Relaxed surfaces of Hf3B3Sn2 (P-6m2)

Miller indices refer to the conventional cell with roughly a = 3.2 Å, c = 27.8 Å. A slab's termination, or an adsorbate's site, needn't be the most stable one. Unless it was free, the lattice is the bulk crystal's, which may come from another functional.

A (0001) slab (6 B, 6 Hf and 4 Sn atoms), relaxed in r2SCAN:
16
Lattice="3.2007 0 0 -1.6004 2.7719 0 0 0 39.6622" pbc="T T F"
Sn 1.6 0.924 7.273
Hf 0 0 9.863
Sn 0 1.848 12.276
Hf 0 0 14.721
B 1.6 0.924 16.372
B 0 1.848 16.379
Hf 0 0 18.099
B 1.6 0.924 19.831
B 0 1.848 19.831
Hf 0 0 21.563
B 1.6 0.924 23.29
B 0 1.848 23.284
Hf 0 0 24.941
Sn 0 1.848 27.386
Hf 0 0 29.799
Sn 1.6 0.924 32.389

A (0001) slab with H added as an adsorbate (24 B, 1 H, 24 Hf and 16 Sn atoms), relaxed in r2SCAN with the first 36 atoms held:
65
Lattice="6.4014 0 0 -3.2007 5.5438 0 0 0 39.6622" pbc="T T F"
Sn 1.6 0.924 6.023
Sn 4.801 0.924 6.023
Sn 0 3.696 6.023
Sn 3.201 3.696 6.023
Hf 0 0 8.613
Hf 3.201 0 8.613
Hf -1.6 2.772 8.613
Hf 1.6 2.772 8.613
Sn 0 1.848 11.026
Sn 3.201 1.848 11.026
Sn -1.6 4.62 11.026
Sn 1.6 4.62 11.026
Hf 0 0 13.471
Hf 3.201 0 13.471
Hf -1.6 2.772 13.471
Hf 1.6 2.772 13.471
B 1.6 0.924 15.122
B 4.801 0.924 15.122
B 0 1.848 15.129
B 3.201 1.848 15.129
B 0 3.696 15.122
B 3.201 3.696 15.122
B -1.6 4.62 15.129
B 1.6 4.62 15.129
Hf 0 0 16.849
Hf 3.201 0 16.849
Hf -1.6 2.772 16.849
Hf 1.6 2.772 16.849
B 1.6 0.924 18.581
B 4.801 0.924 18.581
B 0 1.848 18.581
B 3.201 1.848 18.581
B 0 3.696 18.581
B 3.201 3.696 18.581
B -1.6 4.62 18.581
B 1.6 4.62 18.581
Hf 0 0 20.314
Hf 3.201 0 20.314
Hf -1.6 2.772 20.314
Hf 1.6 2.772 20.314
B 1.6 0.924 22.036
B 4.801 0.924 22.038
B 0 1.848 22.031
B 3.201 1.848 22.031
B 0 3.696 22.038
B 3.201 3.696 22.038
B -1.6 4.62 22.031
B 1.6 4.62 22.032
Hf 0.001 0.001 23.686
Hf 3.2 0.001 23.686
Hf -1.6 2.772 23.687
Hf 1.6 2.771 23.686
Sn 0.005 1.845 26.14
Sn 3.195 1.845 26.14
Sn -1.6 4.626 26.14
Sn 1.6 4.62 26.12
Hf -1.6 2.772 28.542
Hf 1.6 2.801 28.573
Hf 0.025 5.529 28.573
Hf 3.175 5.529 28.573
Sn 1.6 0.924 30.962
Sn 4.801 0.902 31.129
Sn 0.019 3.707 31.129
Sn 3.182 3.707 31.129
H 1.6 0.924 32.67

A (0001) slab with H added as an adsorbate (24 B, 1 H, 24 Hf and 16 Sn atoms), relaxed in r2SCAN with the first 36 atoms held:
65
Lattice="6.4014 0 0 -3.2007 5.5438 0 0 0 39.6622" pbc="T T F"
Sn 1.6 0.924 6.023
Sn 4.801 0.924 6.023
Sn 0 3.696 6.023
Sn 3.201 3.696 6.023
Hf 0 0 8.613
Hf 3.201 0 8.613
Hf -1.6 2.772 8.613
Hf 1.6 2.772 8.613
Sn 0 1.848 11.026
Sn 3.201 1.848 11.026
Sn -1.6 4.62 11.026
Sn 1.6 4.62 11.026
Hf 0 0 13.471
Hf 3.201 0 13.471
Hf -1.6 2.772 13.471
Hf 1.6 2.772 13.471
B 1.6 0.924 15.122
B 4.801 0.924 15.122
B 0 1.848 15.129
B 3.201 1.848 15.129
B 0 3.696 15.122
B 3.201 3.696 15.122
B -1.6 4.62 15.129
B 1.6 4.62 15.129
Hf 0 0 16.849
Hf 3.201 0 16.849
Hf -1.6 2.772 16.849
Hf 1.6 2.772 16.849
B 1.6 0.924 18.581
B 4.801 0.924 18.581
B 0 1.848 18.581
B 3.201 1.848 18.581
B 0 3.696 18.581
B 3.201 3.696 18.581
B -1.6 4.62 18.581
B 1.6 4.62 18.581
Hf 0 0 20.314
Hf 3.201 0 20.315
Hf -1.6 2.772 20.314
Hf 1.6 2.772 20.314
B 1.601 0.924 22.038
B 4.802 0.924 22.038
B 0.001 1.848 22.032
B 3.201 1.848 22.032
B 0 3.696 22.038
B 3.2 3.696 22.039
B -1.6 4.62 22.032
B 1.601 4.619 22.032
Hf 0 0.001 23.687
Hf 3.201 0 23.688
Hf -1.599 2.772 23.687
Hf 1.6 2.772 23.686
Sn -0.006 1.844 26.141
Sn 3.204 1.847 26.133
Sn -1.598 4.621 26.138
Sn 1.601 4.623 26.133
Hf 1.599 2.771 28.55
Hf -1.61 2.789 28.582
Hf -3.19 5.527 28.582
Hf -0.004 5.542 28.581
Sn 1.574 0.892 31.117
Sn 4.779 0.911 31.126
Sn 3.08 3.626 31.139
Sn -0.041 3.689 31.117
H -1.146 4.882 32.25

A (0001) slab with H added as an adsorbate (24 B, 1 H, 24 Hf and 16 Sn atoms), relaxed in r2SCAN with the first 36 atoms held:
65
Lattice="6.4014 0 0 -3.2007 5.5438 0 0 0 39.6622" pbc="T T F"
Sn 1.6 0.924 6.023
Sn 4.801 0.924 6.023
Sn 0 3.696 6.023
Sn 3.201 3.696 6.023
Hf 0 0 8.613
Hf 3.201 0 8.613
Hf -1.6 2.772 8.613
Hf 1.6 2.772 8.613
Sn 0 1.848 11.026
Sn 3.201 1.848 11.026
Sn -1.6 4.62 11.026
Sn 1.6 4.62 11.026
Hf 0 0 13.471
Hf 3.201 0 13.471
Hf -1.6 2.772 13.471
Hf 1.6 2.772 13.471
B 1.6 0.924 15.122
B 4.801 0.924 15.122
B 0 1.848 15.129
B 3.201 1.848 15.129
B 0 3.696 15.122
B 3.201 3.696 15.122
B -1.6 4.62 15.129
B 1.6 4.62 15.129
Hf 0 0 16.849
Hf 3.201 0 16.849
Hf -1.6 2.772 16.849
Hf 1.6 2.772 16.849
B 1.6 0.924 18.581
B 4.801 0.924 18.581
B 0 1.848 18.581
B 3.201 1.848 18.581
B 0 3.696 18.581
B 3.201 3.696 18.581
B -1.6 4.62 18.581
B 1.6 4.62 18.581
Hf 0 0 20.314
Hf 3.2 0 20.314
Hf -1.6 2.772 20.314
Hf 1.6 2.772 20.313
B 1.6 0.924 22.037
B 4.801 0.924 22.035
B 0 1.848 22.031
B 3.2 1.848 22.031
B 0 3.696 22.037
B 3.201 3.696 22.037
B -1.6 4.62 22.029
B 1.6 4.619 22.031
Hf 3.202 0.001 23.683
Hf 6.4 0.001 23.683
Hf 1.6 2.772 23.691
Hf 4.801 2.77 23.683
Sn -0.002 1.847 26.144
Sn 3.203 1.847 26.144
Sn -1.6 4.62 26.105
Sn 1.6 4.622 26.144
Hf -1.6 2.801 28.566
Hf 1.6 2.772 28.587
Hf -3.176 5.529 28.566
Hf -0.025 5.529 28.566
H -1.6 4.62 29.33
Sn 4.801 0.924 30.986
Sn 1.6 0.967 31.262
Sn 0.037 3.674 31.262
Sn 3.163 3.674 31.262
